Relaxed structures: amorphous Zr0.6Ca0.4O0.97N0.42 on 4H-SiC

The learned potential PET-MAD made the insulator by melting and quenching. DFT then relaxed each cell, the stacks only partly.

A cell of the glass alone (Ca17N18O42Zr26), relaxed in r2SCAN:
103
Lattice="11.2728 0.178 0.4746 0.178 11.3963 -0.2623 0.4746 -0.2623 11.3062" pbc="T T T"
Zr 2.236 0.995 0.428
Zr 5.319 6.456 0.603
Zr 10.24 10.838 0.783
O 3.899 11.014 0.824
O 6.228 1.457 0.94
Ca 2.24 4.362 0.989
O 5.941 4.423 1.01
N 7.407 6.806 1.117
O 7.867 9.984 1.055
N 4.658 8.32 1.217
N 0.57 0.213 1.373
Zr 11.432 7.61 1.357
O 9.147 1.11 1.602
N 1.844 8.577 1.563
O 3.664 5.889 2.024
N 3.217 2.181 2.064
Ca 10.532 2.766 2.148
O 10.628 9.51 2.412
Ca 6.404 8.895 2.621
O 0.926 3.8 2.731
Zr 1.088 10.348 2.693
Zr 3.305 7.773 2.78
Ca 7.434 0.755 2.872
Zr 8.283 6.047 2.885
N 10.204 6.895 2.879
Zr 4.086 0.362 2.972
Ca 5.049 4.183 3.11
O 9.178 4.144 3.446
O 3.005 10.335 3.425
O 5.944 10.92 3.379
Zr 2.045 2.72 4.015
N 7.841 7.838 4.11
Zr 9.752 8.609 4.062
O 6.37 2.429 4.237
O 8.919 10.734 4.205
O 0.621 0.786 4.328
N 6.853 5.251 4.294
O 4.905 7.812 4.363
Ca 11.033 5.36 4.515
O 2.215 7.826 4.56
O 3.538 1.282 4.774
N 3.527 3.934 4.878
O 11.383 9.791 4.924
Zr 7.968 3.566 5.046
Zr 6.501 6.859 5.412
Ca 6.756 10.452 5.539
N 0.899 3.66 5.715
O 10.498 7.407 5.668
Ca 2.095 -0.012 5.877
Zr 9.983 0.177 5.856
Zr 4.945 2.462 5.876
N 9.305 2.138 6.144
Zr 3.71 7.914 6.147
Zr 0.778 8.457 6.142
O 9.398 4.874 6.203
Zr 2.483 4.728 6.532
O 6.714 3.344 6.663
O 2.533 9.497 6.8
O 8.614 10.872 6.835
O 5.492 0.788 6.869
N 1.892 6.743 6.896
O 5.427 9.138 6.873
Zr 10.485 3.423 7.231
N 4.859 6.534 7.162
N 7.617 6.965 7.226
Zr 9.522 6.609 7.348
O 11.227 10.847 7.271
O 4.145 3.587 7.529
O 2.616 1.135 7.855
Ca 7.428 1.481 7.869
O 10.563 8.288 8.126
Ca 6.079 4.68 8.223
Ca 4.29 10.809 8.181
Zr 6.168 7.882 8.486
O 1.859 4.305 8.582
Zr 9.375 10.181 8.635
Ca 0.816 0.24 8.917
O 10.122 5.302 8.925
O 10.754 2.493 9.03
Zr 3.168 2.606 9.113
Ca 0.674 6.874 9.05
Ca 3.61 5.903 9.232
O 8.015 8.722 9.487
O 7.718 0.077 9.573
O 5.133 9.265 9.686
O 7.162 3.033 9.767
N 5.976 6.352 9.918
O 2.682 10.579 10.051
N 10.449 10.983 10.144
O 4.438 1.296 10.152
O 2.554 7.522 10.185
Zr 11.55 3.884 10.422
O 4.228 3.975 10.442
N 1.67 2.347 10.669
Ca 8.331 4.758 10.705
Ca 8.922 1.52 10.86
Ca 6.55 10.609 10.888
O 0.952 5.36 11.122
Zr 3.584 8.957 11.1
Zr 5.776 2.601 11.181
Zr 8.724 8.111 11.297
N 10.701 8.187 11.266
O 9.949 3.551 11.59

A cell of the glass alone (Ca17N18O42Zr26), relaxed in r2SCAN:
103
Lattice="11.3758 -0.3082 -0.1209 -0.3082 11.5145 -0.0932 -0.1209 -0.0932 11.5028" pbc="T T T"
N 3.967 9.18 -0.012
O 8.906 3.644 0.051
Zr 8.02 5.347 0.096
Ca 10.917 2.634 0.207
O 0.247 9.206 0.157
O 1.739 11.297 0.175
Zr 3.344 1.493 0.53
Ca 6.229 10.244 0.469
O 0.558 4.967 0.629
Zr 4.699 7.394 0.607
O 9.697 6.592 0.753
N 5.36 1.856 0.873
Ca 8.06 1.895 1.211
O 2.969 3.542 1.163
Ca 5.118 4.223 1.22
Zr 2.175 9.389 1.159
Ca 10.965 11.098 1.341
N 1.92 7.428 1.834
O 6.231 8.278 1.876
O 10.262 1.463 1.995
Zr 0.157 6.404 2.013
N 7.18 5.273 2.124
Ca 8.704 8.243 2.122
N 3.287 0.996 2.52
O 4.413 6.319 2.46
O 6.886 -0.122 2.575
O 1.017 10.279 2.734
Zr 5.315 1.287 2.87
N 3.471 9.48 3.025
O 9.76 10.018 3.042
O 10.552 7.332 3.244
Zr 6.209 6.813 3.392
O 8.328 2.476 3.477
O 0.348 5.076 3.53
Ca 2.735 3.59 3.574
Ca 8.813 0.221 3.686
Ca 10.664 2.76 3.745
N 5.233 3.193 3.663
Zr 3.038 7.626 3.668
Zr 7.066 3.925 3.909
Zr 2.573 11.17 3.886
Ca 5.695 9.834 3.959
O 7.596 8.184 4.214
Zr -0.147 9.417 4.205
O 1.243 2.114 4.365
O 4.74 0.223 4.749
N 4.827 7.7 4.873
O 1.486 7.985 4.963
N 6.76 5.659 5.233
Ca -0.206 6.456 5.319
O 3.296 5.125 5.506
N 0.971 10.837 5.451
O 7.867 -0.188 5.675
O 10.06 8.334 5.749
O 7.251 3.049 5.871
Zr 8.177 7.515 6.035
O 10.332 1.431 6.098
Zr 0.988 1.282 6.161
Ca 4.976 2.261 6.198
Zr 4.887 6.282 6.27
O 9.201 5.766 6.575
Zr 8.187 1.429 6.755
N 2.586 2.554 6.909
Ca 2.036 9.187 6.924
Ca 9.789 10.199 7.005
Zr 7.36 4.668 7.14
O 0.553 5.457 7.223
Zr 2.406 4.648 7.279
Ca 6.106 10.458 7.292
O 7.851 8.906 7.422
O 4.011 9.839 7.532
O 6.422 1.21 7.7
O 5.439 4.101 7.663
O 3.606 6.239 7.945
N 6.436 6.51 7.859
O 8.93 3.439 8.014
O 8.945 0.271 8.301
N 0.97 0.651 8.365
Zr 10.225 4.985 8.404
Ca 10.609 1.785 8.776
Zr 2.587 1.83 8.898
O 10.27 9.402 9.099
O 3.076 3.978 9.205
O 1.868 9.485 9.173
Zr 7.075 7.869 9.334
Zr 5.012 5.348 9.409
N 9.028 6.312 9.507
O 5.963 9.619 9.469
Zr 3.79 10.063 9.505
O 0.087 4.152 9.603
N 3.937 0.623 9.858
Zr 0.493 10.833 9.94
Ca 6.07 1.793 9.973
Zr 8.645 10.851 10.043
O 6.194 4.099 10.543
Zr 9.94 7.889 10.618
N 10.583 0.29 10.712
O 1.694 2.326 10.741
N 6.061 6.77 10.728
O 7.529 0.381 11.031
Zr 2.011 4.369 11.044
O 3.658 5.655 11.108
N 8.319 8.956 11.066

A cell of the glass alone (Ca17N18O42Zr26), relaxed in r2SCAN:
103
Lattice="11.4779 -0.2264 -0.1258 -0.2264 11.3271 -0.2977 -0.1258 -0.2977 11.3192" pbc="T T T"
Zr 5.14 4.795 -0.071
Ca 6.113 10.829 -0.025
O 4.094 6.592 0.109
Zr 11.392 0.188 0.168
O 4.079 9.516 0.169
N 9.346 0.095 0.263
O 6.648 6.272 0.335
O 0.571 2.231 0.468
O 8.876 3.653 0.531
Zr 5.475 7.944 0.648
Ca 8.61 8.995 0.58
Zr 2.136 9.515 0.777
O 0.193 5.426 1.042
O 7.241 1.527 1.392
O 10.067 7.382 1.395
O 0.143 10.387 1.414
Zr 5.165 1.991 1.611
Ca 1.971 3.974 1.573
O 3.12 2.062 1.733
N 5.721 3.939 1.711
O 6.594 9.399 1.823
N 1.343 8.031 2.059
Zr 7.835 3.675 2.342
O 2.667 10.608 2.538
Zr 11.005 8.803 2.695
Zr 10.837 5.715 2.791
O 4.608 7.706 2.754
O 9.25 9.695 2.893
O 3.101 5.256 3.009
O 7.586 5.473 3.135
Ca 8.164 0.271 3.174
Zr 2.63 7.282 3.416
Zr 2.928 1.13 3.533
N 4.981 1.083 3.548
Ca 5.35 5.639 3.494
Ca 4.852 9.964 3.498
N 9.864 4.076 3.621
O 1.458 2.844 3.808
Ca 7.63 8.224 3.76
O 7.394 2.452 3.857
N 9.833 7.09 4.098
O 10.17 1.016 4.239
N 0.906 6.192 4.347
Zr 11 2.69 4.656
O 0.125 9.416 4.783
N 6.954 10.305 4.786
Zr 2.526 4.503 4.863
O 2.841 8.697 5.016
Zr 8.395 5.316 5.109
Zr 5.813 2.204 5.168
Ca 9.781 10.542 5.232
O 3.692 6.171 5.42
O 6.879 6.558 5.366
O 2.963 0.465 5.534
N 4.166 3.381 5.498
Zr 11.194 7.126 5.549
Zr 1.684 10.25 5.857
O 7.181 3.888 6.034
O 1.098 3.805 6.172
N 9.966 5.731 6.575
O 10.199 2.814 6.686
Zr 6.834 10.618 6.687
O 0.506 0.471 6.79
Ca 5.539 5.246 6.847
Zr 2.976 7.443 6.897
O 6.219 1.283 7.005
Ca 2.456 2.108 7.012
O 10.713 8.373 7.243
O 9.019 0.231 7.36
O 1.395 6.232 7.48
O 7.864 8.817 7.544
Ca 8.078 2.545 7.58
N 2.019 9.304 7.633
Zr -0.111 4.738 7.696
O 5.273 9.706 7.687
Zr 10.826 1.218 8.024
N 4.341 6.887 8.221
Zr 9.344 7.068 8.212
O 7.475 6.268 8.442
Zr 6.177 7.971 8.513
O 3.538 1.169 8.63
O 0.62 2.944 8.779
Zr 0.437 9.234 9.048
Ca 8.714 10.173 9.088
Zr 5.426 1.628 9.238
Ca 3.569 10.206 9.186
O 11.099 -0.378 9.368
O 9.453 2.135 9.418
N 10.482 5.409 9.367
O 7.146 0.462 9.607
N 6.143 3.495 9.683
Ca 2.621 6.018 9.768
N 9.984 8.183 9.916
Ca 7.942 4.973 10.273
N 1.278 7.895 10.406
N 6.534 8.549 10.361
O 1.495 10.602 10.517
Ca 2.521 1.658 10.636
Ca 10.872 3.41 10.672
O 3.08 3.875 10.848
N 4.766 0.909 11.026
Zr 8.264 1.485 10.999
Zr 11.102 6.709 10.984

A cell of the glass alone (Ca17N18O42Zr26), relaxed in r2SCAN:
103
Lattice="11.4832 0.2411 -0.1525 0.2411 11.6989 0.0131 -0.1525 0.0131 11.4887" pbc="T T T"
O 3.148 5.913 -0.023
Ca 7.919 2.547 0.084
O 3.813 9.334 0.149
O 10.75 0.33 0.19
O 6.626 4.285 0.45
O 7.884 11.836 0.539
Ca 0.937 1.826 0.565
O 2.828 3.06 0.743
N 9.991 9.394 0.685
Ca 10.629 4.948 0.939
Ca 2.297 7.854 1.007
N 4.655 0.915 1.252
O 9.198 6.741 1.35
Zr 6.275 8.834 1.442
Zr 3.587 10.982 1.389
Zr 9.628 11.334 1.447
N 6.086 6.899 1.592
Zr 7.473 5.356 1.792
O 8.932 3.791 1.932
Ca 2.509 4.942 1.952
Zr 3.702 2.14 2.458
O 0.6 3.708 2.489
Zr 10.209 8.347 2.502
O 2.276 9.771 2.47
O 5.111 10.086 2.547
Ca 6.323 0.185 2.575
O 0.463 7.198 2.623
O 7.86 9.292 2.7
O 2.24 0.681 2.806
O 3.135 6.983 2.953
N 8.493 0.894 3.055
N 10.785 10.502 3.225
O 4.113 4.071 3.294
O 6.867 4.575 3.567
Ca 5.004 6.228 3.736
Zr 8.662 2.905 3.786
Zr 1.302 10.756 3.867
N 5.034 1.579 4.125
O 9.444 7.686 4.251
Zr 1.782 7.184 4.38
Zr 0.134 3.72 4.47
Ca 4.188 9.365 4.486
N 10.536 1.856 4.609
Zr 9.75 11.645 4.575
Zr 5.565 3.369 4.737
O 5.933 8.013 4.671
Zr 7.751 8.617 4.818
N 9.673 4.427 4.984
N 1.724 9.131 5.114
N 0.87 5.522 5.182
O 8.19 10.512 5.414
N 7.458 2.588 5.557
O 3.347 6.504 5.669
Ca 3.272 1.363 5.803
O 1.721 11.652 5.845
Ca 6.484 0.453 5.937
O 4.87 10.883 5.875
N 1.391 2.896 5.969
Ca 10.337 6.642 6.042
O 4.264 3.701 6.278
Zr 0.031 1.404 6.503
Zr 2.379 4.757 6.472
O 10.771 11.266 6.475
Zr 8.83 3.745 6.726
O 8.182 7.813 6.736
Zr 1.121 9.857 7.02
O 0.124 8.127 7.393
O 7.145 4.622 7.61
Ca 9.04 9.859 7.635
N 10.223 2.591 7.727
O 4.291 1.148 7.797
Ca 3.683 7.355 7.756
O 9.72 5.438 7.927
Zr 4.78 10.895 7.9
O 6.847 10.783 8.027
N 3.017 9.657 8.075
Ca 5.523 3.103 8.203
Zr 7.51 6.461 8.229
N 1.958 5.645 8.323
O 5.635 6.876 8.604
O 0.622 10.872 9.15
Zr 10.793 4.132 9.271
Zr 0.304 7.051 9.304
Ca 10.264 1.122 9.475
N 9.884 8.35 9.533
O 9.131 11.088 9.561
O 4.142 3.882 9.73
O 6.584 1.615 9.816
O 1.05 2.869 9.864
Zr 2.484 10.095 10.035
O 4.963 11.1 9.962
Zr 7.043 11.359 10.076
Zr 2.305 4.55 10.161
O 7.767 6.289 10.219
Zr 10.828 9.984 10.409
N 1.108 8.558 10.462
Ca 3.995 1.636 10.576
N 0.115 5.443 10.577
O 9.866 3.192 10.737
Ca 5.266 5.819 10.802
Zr 8.633 7.892 11.078
O 7.052 9.184 11.125
O 2.169 0.086 11.225

A cell of the glass alone (Ca17N18O42Zr26), relaxed in r2SCAN:
103
Lattice="11.8764 -0.1384 -0.0975 -0.1384 11.6648 -0.0144 -0.0975 -0.0144 11.7746" pbc="T T T"
N 10.515 0.753 -0.018
Ca 9.348 2.838 -0.029
O 9.789 8.891 0.035
Zr 5.776 10.68 0.361
O 1.729 2.206 0.473
Zr 3.788 1.878 0.742
O 4.728 3.709 0.841
Zr 6.646 4.564 0.839
O 3.204 6.475 1.187
O 10.993 3.7 1.355
O 0.608 8.849 1.36
Ca 2.535 10.28 1.626
O 11.294 6.395 1.737
N 4.644 0.368 1.833
Ca 6.697 7.727 1.801
Zr 10.336 8.253 1.8
N 8.25 3.807 1.98
Zr 1.418 7.035 1.989
Ca 8.681 11.487 1.971
Zr 0.837 3.173 2.06
O 6.788 10.134 2.069
Zr 3.78 4.954 2.417
O 5.705 5.686 2.408
Zr 9.785 5.155 2.589
N 8.845 7.017 2.647
O 3.352 2.827 2.759
N 1.567 4.947 2.803
O 9.933 9.79 3.043
O 3.853 9.603 3.327
Zr 5.201 1.758 3.446
O 0.523 1.922 3.619
N 7.123 0.709 3.681
Zr 5.606 10.42 3.706
Zr 8.111 2.759 3.908
N 1.84 7.622 3.865
O 6.077 8.387 4.04
O 9.68 1.19 4.08
O 6.201 3.453 4.21
N 9.741 4.072 4.4
O 3.765 5.595 4.445
Ca 6.117 5.856 4.646
Ca 8.467 8.415 4.573
Ca 10.817 11.076 4.571
Zr 1.53 5.754 4.826
Zr 3.751 8.108 4.807
Ca 2.483 2.317 4.881
Zr 11.037 2.603 4.904
N 4.448 1.055 5.03
O 11.568 6.421 5.246
O 0.861 3.878 5.507
Zr 7.864 0.162 5.593
O 6.083 10.6 5.804
Ca 0.867 8.579 6.024
O 2.979 9.432 5.963
N 9.08 10.302 5.974
N 7.967 2.137 6.189
O 8.372 6.791 6.22
O 5.049 7.314 6.274
Ca 5.651 2.7 6.471
O 2.295 6.743 6.537
O -0.035 10.61 6.584
O 1.956 1.533 6.812
N 11.085 1.991 6.893
O 5.888 4.854 6.911
Zr 10.45 6.098 6.906
Ca 3.882 11.264 6.867
Zr 3.974 5.757 7.333
N 3.048 3.918 7.512
Ca 6.133 8.965 7.543
Zr 1.074 3.51 7.589
Zr 9.223 2.665 7.694
Zr 7.425 5.832 7.686
Zr 10.097 9.723 7.699
Zr 0.562 0.488 7.806
N 10.95 7.854 7.758
N 9.064 4.714 8.032
O 0.08 5.201 8.01
O 5.471 1.484 8.312
O 2.25 11.559 8.68
Ca 1.412 6.837 8.79
O 4.486 9.751 8.815
Ca 3.363 1.98 8.927
O 6.72 7.213 8.909
O 3.626 6.393 9.113
O 8.566 9.795 9.054
N 11.069 11.15 9.25
N 8.585 1.566 9.312
O 0.92 2.216 9.319
O 1.647 8.662 9.913
Zr 2.913 10.133 9.95
Zr 6.558 1.608 10.037
Zr 9.061 11.526 10.23
Ca 8.059 8.012 10.531
Ca 4.92 7.396 10.608
O 4.505 1.217 10.828
Zr 0.339 0.954 10.923
Ca -0.126 9.441 10.977
O 6.996 3.273 11.05
N 7.321 0.116 11.296
O 1.41 11.129 11.448
O 6.327 8.875 11.565
O 6.811 6.231 11.7
O 3.834 9.776 11.72

A periodic stack with two interfaces, and hydrogen caps where the channel is cut (C120Ca16H24N20O46Si120Zr24), relaxed in r2SCAN:
370
Lattice="9.2284 5.328 0 -9.2284 5.328 0 0 0 47.2453" pbc="T T T"
Si -3.067 5.276 0.01
Si 3.119 5.266 -0.003
Si -4.632 7.971 0.036
Si 1.586 7.984 0.008
Si -1.519 7.983 0.371
C 0.018 1.701 0.575
C -3.037 1.775 0.622
C -7.635 4.41 0.628
C -4.605 4.419 0.589
C -1.506 4.415 0.596
C 1.546 4.42 0.587
C 4.668 4.423 0.618
C -3.065 7.066 0.607
C 3.114 7.067 0.598
C -6.144 7.083 0.654
C 0.034 7.105 0.65
C -1.528 9.751 0.677
Si -3.073 1.779 2.499
Si 0.004 1.759 2.483
Si -7.672 4.44 2.499
Si -4.617 4.43 2.485
Si -1.533 4.425 2.497
Si 1.538 4.433 2.487
Si 4.621 4.442 2.501
Si -6.158 7.1 2.51
Si 3.09 7.101 2.492
Si 7.69 4.446 2.558
Si -3.082 7.095 2.553
Si 0.013 7.104 2.557
C -1.538 0.888 3.142
C 1.538 0.888 3.142
C -6.152 3.552 3.142
C -3.076 3.552 3.142
C 0 3.552 3.142
C 3.076 3.552 3.142
C 6.152 3.552 3.142
C -4.614 6.216 3.142
C -1.538 6.216 3.142
C 1.538 6.216 3.142
C 4.614 6.216 3.142
C 0 8.88 3.142
Si -1.538 0.888 5.036
Si 1.538 0.888 5.036
Si -6.152 3.552 5.036
Si -3.076 3.552 5.036
Si 0 3.552 5.036
Si 3.076 3.552 5.036
Si 6.152 3.552 5.036
Si -4.614 6.216 5.036
Si -1.538 6.216 5.036
Si 1.538 6.216 5.036
Si 4.614 6.216 5.036
Si 0 8.88 5.036
C -3.076 1.776 5.666
C 0 1.776 5.666
C 3.076 1.776 5.666
C -7.69 4.44 5.666
C -4.614 4.44 5.666
C -1.538 4.44 5.666
C 1.538 4.44 5.666
C 4.614 4.44 5.666
C 7.69 4.44 5.666
C -3.076 7.104 5.666
C 0 7.104 5.666
C 3.076 7.104 5.666
Si -3.076 1.776 7.554
Si 0 1.776 7.554
Si 3.076 1.776 7.554
Si -7.69 4.44 7.554
Si -4.614 4.44 7.554
Si -1.538 4.44 7.554
Si 1.538 4.44 7.554
Si 4.614 4.44 7.554
Si 7.69 4.44 7.554
Si -3.076 7.104 7.554
Si 0 7.104 7.554
Si 3.076 7.104 7.554
C 0 0 8.178
C -4.614 2.664 8.178
C -1.538 2.664 8.178
C 1.538 2.664 8.178
C 4.614 2.664 8.178
C -6.152 5.328 8.178
C -3.076 5.328 8.178
C 0 5.328 8.178
C 3.076 5.328 8.178
C 6.152 5.328 8.178
C -1.538 7.992 8.178
C 1.538 7.992 8.178
Si 0 0 10.071
Si -4.614 2.664 10.071
Si -1.538 2.664 10.071
Si 1.538 2.664 10.071
Si 4.614 2.664 10.071
Si -6.152 5.328 10.071
Si -3.076 5.328 10.071
Si 0 5.328 10.071
Si 3.076 5.328 10.071
Si 6.152 5.328 10.071
Si -1.538 7.992 10.071
Si 1.538 7.992 10.071
C -3.076 1.776 10.702
C 0 1.776 10.702
C 3.076 1.776 10.702
C -7.69 4.44 10.702
C -4.614 4.44 10.702
C -1.538 4.44 10.702
C 1.538 4.44 10.702
C 4.614 4.44 10.702
C 7.69 4.44 10.702
C -3.076 7.104 10.702
C 0 7.104 10.702
C 3.076 7.104 10.702
H -3.076 1.776 11.772
H 0 1.776 11.772
H 3.076 1.776 11.772
H -7.69 4.44 11.772
H -4.614 4.44 11.772
H -1.538 4.44 11.772
H 1.538 4.44 11.772
H 4.614 4.44 11.772
H 7.69 4.44 11.772
H -3.076 7.104 11.772
H 0 7.104 11.772
H 3.076 7.104 11.772
H -3.076 1.776 15.632
H 0 1.776 15.632
H 3.076 1.776 15.632
H -7.69 4.44 15.632
H -4.614 4.44 15.632
H -1.538 4.44 15.632
H 1.538 4.44 15.632
H 4.614 4.44 15.632
H 7.69 4.44 15.632
H -3.076 7.104 15.632
H 0 7.104 15.632
H 3.076 7.104 15.632
C -3.076 1.776 16.702
C 0 1.776 16.702
C 3.076 1.776 16.702
C -7.69 4.44 16.702
C -4.614 4.44 16.702
C -1.538 4.44 16.702
C 1.538 4.44 16.702
C 4.614 4.44 16.702
C 7.69 4.44 16.702
C -3.076 7.104 16.702
C 0 7.104 16.702
C 3.076 7.104 16.702
Si 0 0 17.333
Si -4.614 2.664 17.333
Si -1.538 2.664 17.333
Si 1.538 2.664 17.333
Si 4.614 2.664 17.333
Si -6.152 5.328 17.333
Si -3.076 5.328 17.333
Si 0 5.328 17.333
Si 3.076 5.328 17.333
Si 6.152 5.328 17.333
Si -1.538 7.992 17.333
Si 1.538 7.992 17.333
C 0 0 19.227
C -4.614 2.664 19.227
C -1.538 2.664 19.227
C 1.538 2.664 19.227
C 4.614 2.664 19.227
C -6.152 5.328 19.227
C -3.076 5.328 19.227
C 0 5.328 19.227
C 3.076 5.328 19.227
C 6.152 5.328 19.227
C -1.538 7.992 19.227
C 1.538 7.992 19.227
Si -3.076 1.776 19.85
Si 0 1.776 19.85
Si 3.076 1.776 19.85
Si -7.69 4.44 19.85
Si -4.614 4.44 19.85
Si -1.538 4.44 19.85
Si 1.538 4.44 19.85
Si 4.614 4.44 19.85
Si 7.69 4.44 19.85
Si -3.076 7.104 19.85
Si 0 7.104 19.85
Si 3.076 7.104 19.85
C -3.076 1.776 21.738
C 0 1.776 21.738
C 3.076 1.776 21.738
C -7.69 4.44 21.738
C -4.614 4.44 21.738
C -1.538 4.44 21.738
C 1.538 4.44 21.738
C 4.614 4.44 21.738
C 7.69 4.44 21.738
C -3.076 7.104 21.738
C 0 7.104 21.738
C 3.076 7.104 21.738
Si -1.538 0.888 22.369
Si 1.538 0.888 22.369
Si -6.152 3.552 22.369
Si -3.076 3.552 22.369
Si 0 3.552 22.369
Si 3.076 3.552 22.369
Si 6.152 3.552 22.369
Si -4.614 6.216 22.369
Si -1.538 6.216 22.369
Si 1.538 6.216 22.369
Si 4.614 6.216 22.369
Si 0 8.88 22.369
C -1.538 0.888 24.262
C 1.538 0.888 24.262
C -6.152 3.552 24.262
C -3.076 3.552 24.262
C 0 3.552 24.262
C 3.076 3.552 24.262
C 6.152 3.552 24.262
C -4.614 6.216 24.262
C -1.538 6.216 24.262
C 1.538 6.216 24.262
C 4.614 6.216 24.262
C 0 8.88 24.262
Si -1.547 4.437 24.846
Si 1.54 4.436 24.843
Si 0.001 1.766 24.877
Si -7.687 4.443 24.908
Si -4.623 4.446 24.896
Si 7.68 4.445 24.942
Si 4.597 4.453 24.906
Si -6.151 7.1 24.898
Si -3.093 7.115 24.91
Si -0.004 7.118 24.877
Si 3.082 7.111 24.943
Si 6.15 7.099 24.881
C -3.083 1.793 26.744
C -0.007 1.774 26.739
C 1.497 4.442 26.735
C 3.065 1.787 26.773
C -1.574 4.446 26.768
C -7.703 4.457 26.781
C -4.626 4.463 26.774
C 4.528 4.493 26.777
C -3.129 7.141 26.797
C -0.036 7.142 26.82
C 7.651 4.468 26.896
C 3.064 7.14 26.864
Si -0.033 5.354 27.035
Si 0.023 0.028 27.436
Si -1.531 2.631 27.356
Si -4.572 2.701 27.43
Si 1.521 2.655 27.363
Si 4.544 2.746 27.448
Si -6.161 5.34 27.421
Si -3.117 5.374 27.386
Si 6.036 5.381 27.415
Si 2.957 5.363 27.517
Si -1.614 7.988 27.509
Si 1.516 8.039 27.519
O -1.488 2.653 28.977
O -4.307 2.822 29.041
O -3.028 5.344 29.021
O 0.158 0.13 29.088
N 1.494 2.655 29.061
O 4.471 2.944 29.052
O -6.169 5.341 29.069
O 5.803 5.479 29.055
O -1.726 7.934 29.12
O 1.423 8.11 29.102
N 2.595 5.275 29.204
Ca 7.571 4.556 30.075
Zr 1.674 1.07 30.223
Zr -2.64 3.732 30.225
Zr 0.995 4.16 30.358
Zr 4.263 5.019 30.418
Ca -3.533 7.147 30.406
Ca 3.159 8.446 30.361
O -0.875 4.834 30.876
O 5.672 3.913 31.378
N 0.631 2.263 31.637
N -4.203 4.127 31.566
O -5.915 7.032 31.645
O 2.4 4.416 31.83
N 4.054 6.614 31.879
O -2.142 2.563 31.985
O -6.977 4.546 32.183
O -0.872 10.044 32.186
Zr -5.071 5.473 32.742
Zr -0.844 1.356 32.911
Zr -3.945 2.516 33.04
Zr 0.677 8.984 32.992
Zr 2.136 2.668 33.145
Ca -1.175 5.644 33.063
O -3.287 6.73 33.074
Zr 2.64 6.004 33.346
N 0.804 6.978 33.322
Ca 6.247 3.833 33.433
O 6.562 6.279 33.986
O 0.424 2.028 34.271
N -4.227 4.35 34.33
N 2.659 4.26 34.488
O -6.05 6.726 34.488
O 3.832 7.203 34.635
O 0.112 9.595 34.729
Zr -3.511 6.288 35.247
O -1.576 6.246 35.313
O -3.853 8.319 35.552
Ca -7.934 5.995 35.846
Ca 0.162 7.611 35.928
Zr -5.268 3.653 36.032
Ca 5.441 6.045 35.957
Zr 3.389 3.361 36.148
N 2.059 9.3 36.848
O -4.391 5.434 36.877
O -4.268 2.492 37.206
O 3.946 4.916 37.158
O 1.92 2.398 37.269
O -0.253 7.878 38.189
Ca 3.929 6.529 38.724
Zr 1.144 9.205 38.65
Ca -4.899 4.862 39.028
Ca -2.226 7.433 39.135
Zr 1.417 2.036 39.242
N 0.229 0.377 39.27
O 2.763 8.497 39.616
N -6.046 6.75 39.898
N 5.931 6.54 40.213
O -3.096 5.599 40.277
O 3.231 5.311 40.531
N -0.418 3.059 40.552
Zr -1.329 1.179 40.667
N -3.211 8.614 40.759
Zr 5.054 5.003 41.287
Zr -1.904 4.351 41.429
Zr -4.641 7.211 41.356
Ca 3.143 7.45 41.522
Ca 1.672 4.236 42.115
O 3.872 3.459 42.601
O -0.821 5.429 42.721
O 7.651 6.093 42.675
O 1.582 2.086 42.979
O 1.814 6.373 43.011
N -2.797 3.576 43.08
O 4.681 6.138 43.136
N -4.685 6.162 43.079
O 3.146 8.656 43.278
Ca 0.051 7.313 44.005
Zr 6.296 6.956 44.131
Zr 3.1 1.862 44.236
Zr -4.739 4.468 44.183
Ca 0.117 1.103 44.278
Ca 5.028 4.203 44.403
Zr -1.47 4.545 44.547
Zr 3.046 6.95 44.517
N -4.491 2.602 45.439
N -6.085 5.434 45.435
O -1.421 2.68 45.515
N 6.426 5.492 45.511
N -0.079 5.573 45.504
O 1.561 2.529 45.603
O -3.061 5.246 45.586
O 3.232 5.208 45.598
O 1.596 7.837 45.62
O 0 10.139 45.645
O -4.664 7.912 45.663
Si -6.138 5.332 47.138
Si -4.559 2.634 47.164
Si -1.491 2.617 47.234
Si 1.555 2.62 47.219
Si 0.026 5.347 47.174
Si 6.22 5.344 47.18
Si 0.04 10.515 47.196
